Relaxed structures: Cmcm NaAlF4(010) on Pnma Ca2GeO4(010)

3 cells of NaAlF4(010) on 1 of Ca2GeO4(010), with [001] along [001]; the film is strained by +5.0% and +0.4% in the plane and −1.7% along its normal. The learned potential PET-MAD placed the film on the substrate, for up to three pairs of terminations. DFT then relaxed up to 6 Å on each side of the interface, with the rest of the substrate held and the rest of the film rigid, and the same atoms of each slab alone.

The interface (18 Al, 24 Ca, 72 F, 12 Ge, 18 Na and 48 O atoms), relaxed in r2SCAN+rVV10:
192
Lattice="5.2371 0 0 0 11.3542 0 0 0 56" pbc="T T F"
Ca 4.988 0.56 7.524
O 3.812 9.83 7.478
O 4.711 2.891 7.935
O 4.401 6.026 8.684
O 1.135 10.409 8.778
Ge 5.043 4.382 8.895
Ca 5.108 8.162 8.9
Ge 2.886 10.291 8.886
O 1.52 4.49 9.057
O 3.558 0.561 9.158
Ca 2.704 2.634 9.294
O 3.619 9.378 10.226
O 4.139 3.944 10.41
Ca 2.712 5.812 10.382
Ca 5.197 11.231 10.683
O 1.396 1.783 10.936
O 1.077 7.643 10.851
O 1.18 5.205 12.222
Ge 0.38 6.785 12.245
O 3.982 1.031 12.285
Ge 2.241 1.061 12.307
Ca 5.233 3.231 12.285
O 3.871 6.766 12.257
Ca 2.645 8.812 12.319
O 1.508 10.787 12.318
O 1.487 1.864 13.678
O 1.132 7.541 13.678
Ca 0 0 13.97
Ca 2.619 5.677 13.97
O 4.105 3.813 14.262
O 3.75 9.49 14.262
O 3.729 0.528 15.662
Ca 2.577 2.505 15.662
O 1.386 4.622 15.662
Ge 4.877 4.583 15.662
O 4.126 6.205 15.662
Ca 0.042 8.182 15.662
O 1.232 10.299 15.662
Ge 2.979 10.26 15.662
O 4.105 3.813 17.062
O 3.75 9.49 17.062
Ca 0 0 17.355
Ca 2.619 5.677 17.355
O 1.487 1.864 17.647
O 1.132 7.541 17.647
Ge 2.258 1.094 19.047
O 4.005 1.055 19.047
Ca 5.195 3.172 19.047
O 1.111 5.149 19.047
O 3.851 6.732 19.047
Ge 0.36 6.771 19.047
Ca 2.66 8.849 19.047
O 1.508 10.826 19.047
O 1.487 1.864 20.447
O 1.132 7.541 20.447
Ca 0 0 20.739
Ca 2.619 5.677 20.739
O 4.105 3.813 21.032
O 3.75 9.49 21.032
Ca 2.604 2.443 22.431
O 1.371 4.625 22.414
Ge 4.867 4.618 22.393
O 4.148 6.25 22.37
Ca 0.039 8.229 22.376
O 3.809 0.486 22.491
O 1.257 10.29 22.455
Ge 3.003 10.26 22.464
O 4.014 3.896 23.766
O 3.703 9.424 23.872
Ca 2.597 5.819 23.988
O 1.526 1.672 24.331
Ca 0.073 11.207 24.332
O 1.072 7.659 24.406
Ca 0.084 3.044 25.395
O 0.988 5.108 25.501
O 4.101 1.167 25.705
Ge 0.317 6.731 25.724
O 3.806 6.685 25.82
Ge 2.382 1.262 25.881
Ca 2.556 8.828 25.857
O 1.694 10.986 26.177
O 1.94 2.715 26.832
Ca 2.539 5.156 27.14
O 1.235 7.254 27.111
Na 0.708 10.776 28.337
F 4.297 4.932 28.754
Na 0.906 2.777 28.928
F 4.525 8.976 28.937
F 4.619 1.175 29.046
F 2.039 9.047 29.128
F 2.104 0.96 29.153
F 1.833 4.985 29.236
Na 0.651 7.228 29.248
F 3.377 6.887 30.149
Al 3.365 8.912 30.239
Al 3.395 1.156 30.281
F 3.3 3.12 30.27
Al 3.333 4.985 30.253
F 3.48 10.693 30.605
F 4.794 5.018 31.362
F 4.757 8.669 31.443
F 4.724 1.338 31.524
F 2.11 1.287 31.584
F 2.187 5.06 31.627
F 2.128 8.688 31.568
F 0.766 3.153 32.737
F 0.739 6.878 32.749
F 0.746 10.673 32.684
Al 0.765 1.232 32.782
Al 0.766 5.01 32.785
Al 0.763 8.786 32.775
F 2.006 1.224 34.028
F 4.742 1.223 34.025
F 2.006 5.009 34.028
F 4.742 5.008 34.025
F 2.006 8.793 34.028
F 4.742 8.793 34.025
Na 3.375 3.116 34.311
Na 3.375 6.901 34.311
Na 3.375 10.685 34.311
Na 0.756 1.223 35.989
Na 0.756 5.008 35.989
Na 0.756 8.792 35.989
F 2.122 3.116 36.277
F 4.625 3.113 36.275
F 2.122 6.901 36.277
F 4.625 6.898 36.275
F 2.122 10.686 36.277
F 4.625 10.682 36.275
Al 3.375 3.114 37.52
Al 3.375 6.899 37.52
Al 3.375 10.683 37.52
F 3.374 1.223 37.584
F 3.374 5.008 37.584
F 3.374 8.792 37.584
F 2.067 3.114 38.781
F 4.685 3.117 38.778
F 2.067 6.899 38.781
F 4.685 6.902 38.778
F 2.067 10.684 38.781
F 4.685 10.687 38.778
F 0.754 1.223 39.977
Al 0.757 3.114 40.038
F 0.754 5.008 39.977
Al 0.757 6.899 40.038
F 0.754 8.793 39.977
Al 0.757 10.684 40.038
F 2.006 3.116 41.285
F 4.742 3.116 41.282
F 2.006 6.901 41.285
F 4.742 6.901 41.282
F 2.006 10.686 41.285
F 4.742 10.685 41.282
Na 3.375 1.224 41.569
Na 3.375 5.008 41.569
Na 3.375 8.793 41.569
Na 0.756 3.115 43.247
Na 0.756 6.9 43.247
Na 0.756 10.685 43.247
F 2.122 1.224 43.535
F 4.625 1.221 43.532
F 2.122 5.009 43.535
F 4.625 5.005 43.532
F 2.122 8.793 43.535
F 4.625 8.79 43.532
Al 3.375 1.221 44.777
F 3.374 3.114 44.842
Al 3.375 5.006 44.777
F 3.374 6.898 44.842
Al 3.375 8.79 44.777
F 3.374 10.683 44.842
F 2.064 1.223 46.044
F 4.69 1.224 46.037
F 2.064 5.008 46.044
F 4.69 5.009 46.037
F 2.064 8.793 46.044
F 4.69 8.794 46.037
Al 0.756 1.224 47.341
F 0.755 3.117 47.254
Al 0.756 5.008 47.341
F 0.755 6.902 47.254
Al 0.756 8.793 47.341
F 0.755 10.687 47.254
F 2.041 1.224 48.528
F 4.706 1.224 48.523
Na 3.376 3.118 48.46
F 2.041 5.009 48.528
F 4.706 5.009 48.523
Na 3.376 6.903 48.46
F 2.041 8.794 48.528
F 4.706 8.793 48.523
Na 3.376 10.687 48.46

The strained slab of Cmcm NaAlF4(010) alone (18 Al, 72 F and 18 Na atoms), relaxed in r2SCAN+rVV10:
108
Lattice="5.2371 0 0 0 11.3542 0 0 0 33.6" pbc="T T F"
F 2.091 1.222 7.059
F 4.656 1.223 7.056
Na 0.756 3.115 7.098
F 2.091 5.007 7.06
F 4.657 5.007 7.056
Na 0.756 6.9 7.098
F 2.092 8.792 7.058
F 4.656 8.792 7.055
Na 0.755 10.684 7.098
Al 3.376 1.222 8.242
Al 3.376 5.007 8.242
Al 3.376 8.791 8.241
F 3.375 3.114 8.329
F 3.376 6.899 8.329
F 3.375 10.684 8.328
F 2.072 1.223 9.544
F 4.685 1.223 9.538
F 2.071 5.009 9.543
F 4.686 5.009 9.538
F 2.072 8.792 9.543
F 4.686 8.792 9.537
F 0.758 3.116 10.739
F 0.758 6.9 10.739
F 0.756 10.685 10.74
Al 0.758 1.224 10.803
Al 0.758 5.008 10.803
Al 0.758 8.793 10.803
F 2.007 1.224 12.048
F 4.743 1.223 12.045
F 2.007 5.009 12.048
F 4.743 5.008 12.045
F 2.007 8.793 12.048
F 4.743 8.793 12.045
Na 3.376 3.116 12.332
Na 3.376 6.901 12.332
Na 3.376 10.685 12.332
Na 0.756 1.223 14.01
Na 0.756 5.008 14.01
Na 0.756 8.792 14.01
F 2.123 3.116 14.298
F 4.626 3.113 14.295
F 2.123 6.901 14.298
F 4.626 6.898 14.295
F 2.123 10.686 14.298
F 4.626 10.682 14.295
Al 3.376 3.114 15.541
Al 3.376 6.899 15.541
Al 3.376 10.683 15.541
F 3.375 1.223 15.605
F 3.375 5.008 15.605
F 3.375 8.792 15.605
F 2.068 3.114 16.801
F 4.686 3.117 16.799
F 2.068 6.899 16.801
F 4.686 6.902 16.799
F 2.068 10.684 16.801
F 4.686 10.687 16.799
F 0.754 1.223 17.998
F 0.754 5.008 17.998
F 0.754 8.793 17.998
Al 0.757 3.114 18.059
Al 0.757 6.899 18.059
Al 0.757 10.684 18.059
F 2.007 3.116 19.305
F 4.743 3.116 19.303
F 2.007 6.901 19.305
F 4.743 6.901 19.303
F 2.007 10.686 19.305
F 4.743 10.685 19.303
Na 3.376 1.224 19.589
Na 3.376 5.008 19.589
Na 3.376 8.793 19.589
Na 0.756 3.115 21.267
Na 0.756 6.9 21.267
Na 0.756 10.685 21.267
F 2.123 1.224 21.555
F 4.626 1.221 21.552
F 2.123 5.009 21.555
F 4.626 5.005 21.552
F 2.123 8.793 21.555
F 4.626 8.79 21.552
Al 3.376 1.221 22.797
Al 3.376 5.006 22.797
Al 3.376 8.79 22.797
F 3.374 3.114 22.863
F 3.374 6.898 22.863
F 3.374 10.683 22.863
F 2.065 1.223 24.064
F 4.691 1.224 24.058
F 2.065 5.008 24.064
F 4.691 5.009 24.058
F 2.065 8.793 24.064
F 4.691 8.794 24.058
F 0.756 3.117 25.275
F 0.756 6.902 25.275
F 0.756 10.687 25.275
Al 0.757 1.224 25.361
Al 0.757 5.008 25.361
Al 0.757 8.793 25.361
F 2.042 1.224 26.548
F 4.707 1.224 26.544
Na 3.376 3.118 26.481
F 2.042 5.009 26.548
F 4.707 5.009 26.544
Na 3.376 6.903 26.481
F 2.042 8.794 26.548
F 4.707 8.793 26.544
Na 3.376 10.687 26.481
